Relaxed structures: F-43m CuCl(110) on Pm-3m LaAlO3(110)

1 cell of CuCl(110) on 1 of LaAlO3(110), with [1-10] along [001]; the film is strained by +0.2% and +0.2% in the plane and −0.2% along its normal. The learned potential PET-MAD placed the film on the substrate, for up to three pairs of terminations. DFT then relaxed up to 6 Å on each side of the interface, with the rest of the substrate held and the rest of the film rigid, and the same atoms of each slab alone.

The interface (7 Al, 12 Cl, 12 Cu, 7 La and 21 O atoms), relaxed in r2SCAN+rVV10:
59
Lattice="3.7748 0 0 0 5.3384 0 0 0 56" pbc="T T F"
O 1.888 4.324 7.588
O 0.001 2.528 8.489
La 0.001 5.275 8.553
Al 1.889 2.824 8.662
O 1.889 1.278 9.797
O 1.887 3.895 10.114
O 0 0.019 11.272
Al 1.888 0.003 11.272
La 3.773 2.647 11.298
O 1.888 1.38 12.566
O 1.89 4.064 12.68
La 0 0 13.948
O 0 2.669 13.948
Al 1.887 2.669 13.948
O 1.887 1.335 15.283
O 1.887 4.004 15.283
O 0 0 16.617
Al 1.887 0 16.617
La 0 2.669 16.617
O 1.887 1.335 17.952
O 1.887 4.004 17.952
La 0 0 19.287
O 0 2.669 19.287
Al 1.887 2.669 19.287
O 1.887 4.066 20.558
O 1.887 1.392 20.698
La 0 2.648 21.944
O 3.774 0.021 21.963
Al 1.887 5.325 21.973
O 1.887 3.882 23.133
O 1.888 1.187 23.507
Al 1.887 2.751 24.528
O 0 2.571 24.569
La 0 5.268 24.727
O 1.889 4.131 25.708
Cl 0.036 0.96 27.416
Cu 1.889 4.05 27.557
Cu 3.773 2.698 28.784
Cl 1.893 3.723 29.665
Cl 0.006 1.148 31.146
Cu 1.894 0.069 31.686
Cu 0.005 2.331 33.128
Cl 1.893 3.666 33.128
Cl 0.005 0.997 35.009
Cu 1.893 5 35.009
Cu 0.005 2.331 36.89
Cl 1.893 3.666 36.89
Cl 0.005 0.997 38.771
Cu 1.893 5 38.771
Cu 0.005 2.331 40.652
Cl 1.893 3.666 40.652
Cl 0.005 0.997 42.533
Cu 1.893 5 42.533
Cl 1.889 3.455 44.224
Cu 0.002 2.217 44.769
Cl 0.004 0.514 46.236
Cu 1.897 4.168 46.35
Cu 0.006 2.545 47.305
Cl 1.892 3.291 48.377

The strained slab of F-43m CuCl(110) alone (12 Cl and 12 Cu atoms), relaxed in r2SCAN+rVV10:
24
Lattice="3.7748 0 0 0 5.3384 0 0 0 34.56" pbc="T T F"
Cl 3.772 0.575 6.73
Cu 1.885 5.154 7.795
Cu 3.761 1.433 8.767
Cl 1.892 3.13 8.865
Cu 1.893 4.826 10.336
Cl 0.006 0.734 10.896
Cu 0 2.281 12.581
Cl 1.887 3.615 12.581
Cl 0 0.946 14.462
Cu 1.887 4.95 14.462
Cu 0 2.281 16.343
Cl 1.887 3.615 16.343
Cl 0 0.946 18.224
Cu 1.887 4.95 18.224
Cu 0 2.281 20.105
Cl 1.887 3.615 20.105
Cl 0 0.946 21.986
Cu 1.887 4.95 21.986
Cl 1.884 3.404 23.677
Cu 3.772 2.166 24.222
Cl 3.773 0.464 25.689
Cu 1.891 4.117 25.803
Cu 0.001 2.494 26.758
Cl 1.887 3.241 27.83
